Relaxed structures from a DFT study of these cases:
- solid Zn(C19H27N2)(Me) (C19H27N2 has SMILES c1ccc([N-]C2CCCCC2)c(=NC2CCCCC2)cc1); molecular crystal, 4 formula units per primitive cell
- gaseous Zn(C19H27N2)(Me) (C19H27N2 has SMILES c1ccc([N-]C2CCCCC2)c(=NC2CCCCC2)cc1); 4 formula units per primitive cell

They can include metastable forms, forms that only their symmetry keeps from distorting, and reference structures, such as a clean host or a free molecule. Many lattices were held, and may come from another functional.

The crystal (ZnC20H30N2), relaxed in rev-vdW-DF2 with the lattice free:
{"group": "P-1", "cell": {"a": 9.462, "b": 10.906, "c": 20.054, "alpha": 76.38, "beta": 86.28, "gamma": 65.1}, "sites": [["C", "2i", 0.0091, 0.2545, 0.0111], ["C", "2i", 0.0105, 0.0185, 0.2419], ["C", "2i", 0.0121, 0.9229, 0.2062], ["C", "2i", 0.0137, 0.0091, 0.3123], ["C", "2i", 0.0146, 0.3679, 0.2011], ["C", "2i", 0.0204, 0.2183, 0.8908], ["C", "2i", 0.0238, 0.7849, 0.2274], ["C", "2i", 0.0238, 0.8939, 0.3634], ["C", "2i", 0.0345, 0.6745, 0.0649], ["C", "2i", 0.0386, 0.7643, 0.3578], ["C", "2i", 0.0444, 0.7057, 0.3008], ["C", "2i", 0.062, 0.3528, 0.376], ["C", "2i", 0.0856, 0.2579, 0.448], ["C", "2i", 0.089, 0.4814, 0.3773], ["C", "2i", 0.1851, 0.1677, 0.0223], ["C", "2i", 0.1973, 0.1302, 0.9022], ["C", "2i", 0.2431, 0.0604, 0.978], ["C", "2i", 0.2472, 0.2149, 0.4799], ["C", "2i", 0.2553, 0.4341, 0.4059], ["C", "2i", 0.2788, 0.342, 0.4785], ["C", "2i", 0.2947, 0.7891, 0.5404], ["C", "2i", 0.3092, 0.8312, 0.599], ["C", "2i", 0.3196, 0.6546, 0.5384], ["C", "2i", 0.3464, 0.7567, 0.6669], ["C", "2i", 0.3595, 0.5359, 0.5911], ["C", "2i", 0.3686, 0.6021, 0.8853], ["C", "2i", 0.373, 0.6897, 0.9339], ["C", "2i", 0.3782, 0.1708, 0.7357], ["C", "2i", 0.3802, 0.6168, 0.6999], ["C", "2i", 0.3841, 0.5106, 0.6632], ["C", "2i", 0.388, 0.045, 0.7112], ["C", "2i", 0.4026, 0.9373, 0.3696], ["C", "2i", 0.4073, 0.7837, 0.1224], ["C", "2i", 0.4139, 0.6548, 0.8129], ["C", "2i", 0.4158, 0.2607, 0.1342], ["C", "2i", 0.4162, 0.8088, 0.3465], ["C", "2i", 0.4207, 0.2694, 0.6788], ["C", "2i", 0.4241, 0.3452, 0.1839], ["C", "2i", 0.4482, 0.0336, 0.3127], ["C", "2i", 0.4661, 0.3102, 0.0626], ["H", "2i", 0.0032, 0.1173, 0.2092], ["H", "2i", 0.0041, 0.9622, 0.1505], ["H", "2i", 0.0046, 0.5352, 0.4136], ["H", "2i", 0.0051, 0.6861, 0.5188], ["H", "2i", 0.0056, 0.1007, 0.3287], ["H", "2i", 0.0112, 0.3749, 0.1455], ["H", "2i", 0.021, 0.3985, 0.9182], ["H", "2i", 0.0216, 0.9055, 0.4164], ["H", "2i", 0.032, 0.6667, 0.9578], ["H", "2i", 0.0407, 0.8502, 0.091], ["H", "2i", 0.0454, 0.694, 0.4075], ["H", "2i", 0.052, 0.8138, 0.971], ["H", "2i", 0.0565, 0.6152, 0.645], ["H", "2i", 0.0661, 0.1657, 0.4461], ["H", "2i", 0.0929, 0.6391, 0.7776], ["H", "2i", 0.1144, 0.2707, 0.2247], ["H", "2i", 0.1452, 0.2952, 0.341], ["H", "2i", 0.1617, 0.6123, 0.073], ["H", "2i", 0.193, 0.9835, 0.9958], ["H", "2i", 0.1982, 0.4033, 0.5131], ["H", "2i", 0.2154, 0.1159, 0.077], ["H", "2i", 0.2367, 0.0524, 0.8705], ["H", "2i", 0.2449, 0.2377, 0.008], ["H", "2i", 0.2519, 0.6033, 0.8826], ["H", "2i", 0.2559, 0.2002, 0.8833], ["H", "2i", 0.2572, 0.1536, 0.5332], ["H", "2i", 0.2605, 0.228, 0.7529], ["H", "2i", 0.2643, 0.8673, 0.4919], ["H", "2i", 0.2808, 0.5243, 0.4051], ["H", "2i", 0.2822, 0.9936, 0.3846], ["H", "2i", 0.2853, 0.7981, 0.9157], ["H", "2i", 0.2885, 0.9405, 0.591], ["H", "2i", 0.2967, 0.2674, 0.1318], ["H", "2i", 0.3013, 0.0803, 0.6684], ["H", "2i", 0.3074, 0.6384, 0.4875], ["H", "2i", 0.3262, 0.7633, 0.7946], ["H", "2i", 0.3267, 0.8779, 0.1389], ["H", "2i", 0.3311, 0.8405, 0.3036], ["H", "2i", 0.3329, 0.3065, 0.6361], ["H", "2i", 0.3377, 0.1466, 0.4509], ["H", "2i", 0.3382, 0.3753, 0.3713], ["H", "2i", 0.3388, 0.4549, 0.1667], ["H", "2i", 0.3392, 0.7545, 0.0915], ["H", "2i", 0.3392, 0.6514, 0.9857], ["H", "2i", 0.349, 0.8193, 0.7014], ["H", "2i", 0.3546, 0.977, 0.7528], ["H", "2i", 0.3634, 0.0746, 0.2686], ["H", "2i", 0.3708, 0.0011, 0.9845], ["H", "2i", 0.3741, 0.4443, 0.5734], ["H", "2i", 0.3798, 0.4167, 0.0394], ["H", "2i", 0.3869, 0.7379, 0.3882], ["H", "2i", 0.3918, 0.3065, 0.2359], ["H", "2i", 0.3984, 0.3093, 0.4983], ["H", "2i", 0.4413, 0.1238, 0.3309], ["H", "2i", 0.4515, 0.4926, 0.905], ["H", "2i", 0.4601, 0.1348, 0.7804], ["H", "2i", 0.4673, 0.2439, 0.0285], ["H", "2i", 0.4791, 0.9053, 0.4158], ["H", "2i", 0.4912, 0.811, 0.0883], ["H", "2i", 0.4932, 0.1496, 0.1541], ["N", "2i", 0.0179, 0.7145, 0.182], ["N", "2i", 0.0614, 0.5747, 0.3092], ["N", "2i", 0.4124, 0.5685, 0.7674], ["N", "2i", 0.4148, 0.386, 0.7043], ["Zn", "2i", 0.0316, 0.5258, 0.2235], ["Zn", "2i", 0.4863, 0.365, 0.7988]]}

A free molecule (20 C, 30 H, 2 N and 1 Zn atoms), relaxed in rev-vdW-DF2:
53
pbc="F F F"
H -5.303 1.673 -1.422
H -5.117 0.084 0.323
H -3.513 2.646 -2.625
H -3.269 -0.943 1.16
H -1.271 2.393 -2.35
H 3.55 -1.03 -0.017
H 2.968 -1.711 1.518
H 3.42 0.007 1.417
H 0.416 -3.806 3.87
H -0.896 -4.972 4.114
H 4.089 2.309 -2.742
H 3.908 3.949 -3.387
H -1.569 -2.648 4.825
H -2.586 -3.251 3.508
H -1.507 -4.838 1.704
H 0.203 -5.267 1.866
H 2.441 2.298 -4.605
H 1.489 3.559 -3.806
H 2.368 4.548 -1.524
H 3.893 3.934 -0.867
H -1.897 -0.887 3.058
H -0.189 -1.338 3.198
H 0.874 -2.9 1.454
H -0.122 -3.493 0.111
H 0.469 1.31 -3.397
H 1.993 0.721 -2.711
H 2.872 1.683 -0.511
H 1.925 2.925 0.331
H -2.123 -2.45 1.096
H 0.339 3.03 -1.556
C -4.295 1.357 -1.147
C -4.177 0.408 -0.135
C -3.234 1.938 -1.838
C -3.045 -0.22 0.374
C -1.862 1.782 -1.667
C -1.661 -0.101 0.074
C -1.087 0.983 -0.784
N -0.748 -0.925 0.598
N 0.242 1.1 -0.701
Zn 1.125 -0.33 0.356
C 2.935 -0.819 0.873
C -0.593 -4.094 3.52
C 3.381 3.154 -2.835
C -1.558 -2.929 3.759
C -0.523 -4.454 2.032
C 2.148 2.69 -3.617
C 2.994 3.64 -1.435
C -1.185 -1.716 2.901
C -0.143 -3.236 1.184
C 1.367 1.625 -2.84
C 2.221 2.563 -0.668
C -1.126 -2.079 1.407
C 0.971 2.126 -1.441

A free molecule (20 C, 30 H, 2 N and 1 Zn atoms), relaxed in rev-vdW-DF2:
53
pbc="F F F"
H 0.306 -2.867 4.962
H 1.344 -0.74 4.888
H -0.849 -3.924 3.187
H 1.578 0.7 3.144
H -1.324 -3.153 1.102
H -0.91 1.283 -3.408
H 0.855 1.46 -3.279
H -0.213 2.673 -2.547
H 2.496 4.829 -0.187
H 3.914 5.131 0.832
H -2.781 -2.401 -4.025
H -4.111 -3.509 -3.646
H 1.802 4.95 2.199
H 2.974 3.695 2.631
H 4.534 2.722 0.741
H 4.374 3.362 -0.902
H -1.873 -4.484 -3.014
H -2.926 -4.291 -1.605
H -4.603 -2.256 -1.552
H -4.634 -1.149 -2.933
H 0.685 2.706 2.411
H 0.553 3.327 0.757
H 2.075 2.408 -1.088
H 3.238 1.128 -0.691
H -0.615 -3.48 -1.082
H -0.679 -2.356 -2.45
H -2.316 -0.384 -2.419
H -3.362 -0.152 -1.005
H 2.66 1.308 1.7
H -2.565 -2.273 -0.034
C 0.246 -2.321 4.018
C 0.871 -1.077 3.959
C -0.448 -2.927 2.974
C 1.013 -0.198 2.891
C -0.738 -2.453 1.698
C 0.566 -0.241 1.543
C -0.417 -1.245 1.025
N 0.949 0.666 0.639
N -0.931 -0.941 -0.173
Zn -0.067 0.6 -1.066
C -0.095 1.594 -2.737
C 3.148 4.378 0.584
C -3.332 -2.875 -3.191
C 2.306 4.045 1.82
C 3.804 3.118 0.01
C -2.36 -3.731 -2.373
C -3.968 -1.784 -2.325
C 1.273 2.958 1.512
C 2.759 2.042 -0.301
C -1.3 -2.863 -1.687
C -2.899 -0.919 -1.648
C 1.94 1.691 0.948
C -1.945 -1.777 -0.808
